Relaxed structures: P41212 Ti5Si4(001) on Pnnm RuSb2(101)

1 cell of Ti5Si4(001) on 1 of RuSb2(101), with [010] along [010]; the film is strained by +1.3% and +0.3% in the plane and −0.2% along its normal. The learned potential PET-MAD placed the film on the substrate, for up to three pairs of terminations. DFT then relaxed up to 6 Å on each side of the interface, with the rest of the substrate held and the rest of the film rigid, and the same atoms of each slab alone.

The strained slab of P41212 Ti5Si4(001) alone (16 Si and 20 Ti atoms), relaxed in r2SCAN+rVV10:
36
Lattice="6.6964 0 0 0 6.7652 0 0 0 25.6" pbc="T T F"
Ti 1.506 3.751 7.119
Si 1.021 6.223 7.553
Ti 5.958 1.522 7.717
Si 3.976 3.28 7.867
Ti 2.428 1.379 8.426
Ti 5.842 4.785 8.546
Si 4.503 0.051 9.145
Si 0.616 2.856 9.286
Ti 2.51 4.798 9.515
Ti 0.328 0.265 10.007
Ti 4.903 2.437 10.442
Si 2.826 0.441 10.781
Si 0.162 4.48 10.968
Ti 4.897 5.886 11.501
Ti 1.553 2.453 11.597
Si 3.505 3.866 12.098
Si 6.207 1.121 12.285
Ti 1.516 5.893 12.664
Ti 3.69 1.3 13.06
Ti 5.876 3.531 13.442
Si 3.886 5.537 13.803
Si 1.161 1.52 14.005
Ti 2.569 3.469 14.521
Ti 5.874 0.081 14.574
Si 0.562 4.884 15.164
Si 4.575 2.188 15.304
Ti 2.597 0.086 15.627
Ti 4.733 4.701 16.06
Ti 0.229 2.505 16.579
Si 4.993 0.51 16.926
Si 2.19 4.434 16.859
Ti 3.59 2.527 17.636
Ti 0.211 5.837 17.574
Si 1.748 0.94 18.071
Ti 3.548 5.875 18.368
Si 5.412 4.029 18.467

The interface (16 Ru, 32 Sb, 16 Si and 20 Ti atoms), relaxed in r2SCAN+rVV10:
84
Lattice="6.6964 0 0 0 6.7652 0 0 0 48" pbc="T T F"
Sb 2.377 2.922 7.289
Sb 0.979 6.298 7.297
Ru 0.081 3.942 7.848
Ru 3.272 0.563 7.852
Sb 5.732 1.546 8.067
Sb 4.323 4.936 8.06
Sb 2.394 1.38 10.088
Sb 0.96 4.754 10.087
Ru 6.684 2.309 10.582
Ru 3.362 5.695 10.582
Sb 4.302 3.307 11.041
Sb 5.75 6.682 11.041
Sb 0.948 3.236 12.858
Sb 2.4 6.618 12.858
Ru 0 0.809 13.371
Ru 3.348 4.191 13.371
Sb 4.296 1.765 13.884
Sb 5.748 5.147 13.884
Sb 0.948 1.721 15.678
Sb 2.4 5.103 15.678
Ru 3.348 2.677 16.191
Ru 0 6.059 16.191
Sb 4.296 0.25 16.704
Sb 5.748 3.632 16.704
Sb 0.948 0.206 18.498
Sb 2.4 3.589 18.498
Ru 3.348 1.162 19.011
Ru 0 4.544 19.011
Sb 5.748 2.118 19.525
Sb 4.296 5.5 19.525
Sb 2.4 2.074 21.318
Sb 0.948 5.456 21.318
Ru 0 3.03 21.831
Ru 3.348 6.412 21.831
Sb 5.748 0.603 22.345
Sb 4.296 3.985 22.345
Sb 2.398 0.561 24.134
Sb 0.921 3.948 24.135
Ru 0.002 1.538 24.663
Ru 3.311 4.907 24.651
Sb 4.295 2.465 25.139
Sb 5.707 5.905 25.12
Sb 1.027 2.338 27.002
Sb 2.266 5.677 26.968
Ru 3.381 3.371 27.418
Ru 6.621 0.065 27.51
Sb 5.777 4.401 27.781
Sb 4.059 0.852 28.061
Ti 5.921 2.282 29.457
Si 3.762 4.36 29.576
Si 1.098 0.37 29.701
Ti 2.579 2.267 30.279
Ti 5.884 5.637 30.256
Si 4.506 0.895 31.035
Si 0.594 3.711 31.026
Ti 2.5 5.715 31.475
Ti 4.724 3.432 31.819
Ti 0.15 1.294 32.261
Si 4.901 5.953 32.624
Si 2.196 3.254 32.734
Ti 3.577 1.291 33.335
Ti 0.201 4.66 33.39
Si 1.57 6.647 33.919
Si 5.572 2.611 34.116
Ti 3.56 4.635 34.457
Ti 5.746 0.065 34.88
Ti 1.257 2.266 35.263
Si 3.246 0.264 35.64
Si 5.954 4.27 35.825
Ti 1.194 5.697 36.321
Ti 4.549 2.259 36.414
Si 2.607 3.677 36.954
Si 6.625 0.942 37.136
Ti 4.581 5.722 37.483
Ti 2.418 1.132 37.91
Ti 0.254 3.341 38.368
Si 2.154 5.32 38.629
Si 4.935 1.332 38.774
Ti 3.599 3.368 39.377
Ti 0.31 6.762 39.484
Si 5.495 4.863 40.017
Ti 3.507 6.614 40.227
Si 1.737 1.94 40.333
Ti 1.274 4.424 40.795

The strained slab of P41212 Ti5Si4(001) alone (16 Si and 20 Ti atoms), relaxed in r2SCAN+rVV10:
36
Lattice="6.6964 0 0 0 6.7652 0 0 0 25.6" pbc="T T F"
Si 4.003 4.164 7.049
Ti 5.864 2.328 7.199
Si 0.964 0.495 7.505
Ti 5.837 5.63 7.931
Ti 2.534 2.355 7.997
Si 4.438 0.888 8.639
Si 0.556 3.744 8.735
Ti 2.498 5.653 8.98
Ti 4.695 3.456 9.513
Ti 0.112 1.347 9.989
Si 4.845 5.984 10.27
Si 2.162 3.295 10.422
Ti 3.538 1.318 11.009
Ti 0.145 4.696 11.073
Si 1.548 6.658 11.574
Si 5.516 2.646 11.795
Ti 3.53 4.661 12.136
Ti 5.7 0.09 12.55
Ti 1.211 2.291 12.934
Si 3.2 0.289 13.31
Si 5.908 4.296 13.496
Ti 1.148 5.722 13.992
Ti 4.503 2.284 14.085
Si 2.56 3.702 14.625
Si 6.579 0.968 14.806
Ti 4.535 5.747 15.154
Ti 2.372 1.158 15.581
Ti 0.207 3.366 16.039
Si 2.108 5.346 16.299
Si 4.888 1.358 16.444
Ti 3.553 3.393 17.047
Ti 0.263 0.022 17.154
Si 5.449 4.888 17.688
Ti 3.461 6.64 17.898
Si 1.69 1.966 18.004
Ti 1.227 4.449 18.465

The interface (16 Ru, 32 Sb, 16 Si and 20 Ti atoms), relaxed in r2SCAN+rVV10:
84
Lattice="6.6964 0 0 0 6.7652 0 0 0 48" pbc="T T F"
Sb 2.377 2.922 7.256
Sb 0.979 6.298 7.264
Ru 3.272 0.563 7.818
Ru 0.081 3.942 7.814
Sb 5.732 1.546 8.033
Sb 4.323 4.936 8.027
Sb 2.394 1.38 10.055
Sb 0.96 4.754 10.054
Ru 6.684 2.309 10.549
Ru 3.362 5.695 10.548
Sb 4.302 3.307 11.008
Sb 5.75 6.682 11.008
Sb 0.948 3.236 12.824
Sb 2.4 6.618 12.824
Ru 0 0.809 13.338
Ru 3.348 4.191 13.338
Sb 4.296 1.765 13.851
Sb 5.748 5.147 13.851
Sb 0.948 1.721 15.644
Sb 2.4 5.103 15.644
Ru 3.348 2.677 16.158
Ru 0 6.059 16.158
Sb 4.296 0.25 16.671
Sb 5.748 3.632 16.671
Sb 0.948 0.206 18.465
Sb 2.4 3.589 18.465
Ru 3.348 1.162 18.978
Ru 0 4.544 18.978
Sb 5.748 2.118 19.491
Sb 4.296 5.5 19.491
Sb 2.4 2.074 21.285
Sb 0.948 5.456 21.285
Ru 0 3.03 21.798
Ru 3.348 6.412 21.798
Sb 5.748 0.603 22.311
Sb 4.296 3.985 22.311
Sb 2.392 0.557 24.081
Sb 0.947 3.943 24.112
Ru 0.004 1.528 24.569
Ru 3.353 4.92 24.655
Sb 4.288 2.447 25.136
Sb 5.766 5.891 25.131
Sb 1.018 2.274 26.928
Sb 2.494 5.824 26.983
Ru 3.332 3.363 27.473
Ru 0.095 6.724 27.478
Sb 5.847 4.237 27.714
Sb 4.464 0.967 28.396
Si 1.915 4.192 29.209
Ti 6.544 5.848 29.764
Ti 4.326 3.626 29.899
Ti 2.137 1.556 30.325
Si 4.061 6.044 30.638
Si 0.15 3.281 30.793
Ti 5.378 1.351 31.313
Ti 2.073 4.758 31.554
Si 0.772 0.064 31.998
Si 3.487 2.744 32.161
Ti 5.5 4.729 32.511
Ti 3.271 0.214 32.891
Ti 1.112 2.394 33.326
Si 5.775 0.387 33.671
Si 3.112 4.409 33.903
Ti 1.145 5.834 34.377
Ti 4.498 2.391 34.456
Si 6.443 3.818 35
Si 2.437 1.083 35.18
Ti 4.469 5.844 35.555
Ti 6.644 1.262 35.941
Ti 2.125 3.47 36.337
Si 0.156 5.482 36.704
Si 4.108 1.486 36.866
Ti 5.522 3.438 37.429
Ti 2.116 0.047 37.498
Si 3.51 4.84 38.062
Si 0.822 2.135 38.214
Ti 5.528 0.056 38.456
Ti 1.023 4.629 39.007
Ti 3.225 2.449 39.266
Si 5.176 4.515 39.807
Si 1.095 0.419 39.896
Ti 3.131 5.874 40.393
Ti 6.471 2.52 40.47
Si 4.676 0.935 40.771

The strained slab of P41212 Ti5Si4(001) alone (16 Si and 20 Ti atoms), relaxed in r2SCAN+rVV10:
36
Lattice="6.6964 0 0 0 6.7652 0 0 0 25.6" pbc="T T F"
Si 1.669 3.894 6.978
Ti 4.306 3.647 7.722
Ti 6.55 5.682 7.673
Ti 2.157 1.611 8.412
Si 4.12 6.113 8.351
Si 0.103 3.306 8.656
Ti 5.388 1.355 9.219
Ti 2.123 4.788 9.354
Si 0.747 0.018 9.845
Si 3.565 2.826 10.032
Ti 5.5 4.78 10.374
Ti 3.278 0.247 10.736
Ti 1.124 2.424 11.164
Si 5.782 0.411 11.546
Si 3.121 4.457 11.744
Ti 4.511 2.428 12.333
Ti 1.155 5.862 12.253
Si 6.459 3.843 12.865
Si 2.453 1.108 13.045
Ti 4.485 5.869 13.42
Ti 6.66 1.287 13.806
Ti 2.141 3.495 14.202
Si 0.172 5.507 14.569
Si 4.124 1.511 14.731
Ti 5.538 3.463 15.294
Ti 2.132 0.072 15.363
Si 3.526 4.865 15.927
Si 0.838 2.16 16.079
Ti 5.544 0.081 16.32
Ti 1.039 4.654 16.872
Ti 3.241 2.474 17.131
Si 5.191 4.54 17.672
Si 1.111 0.444 17.761
Ti 6.487 2.545 18.335
Ti 3.147 5.899 18.258
Si 4.691 0.96 18.636
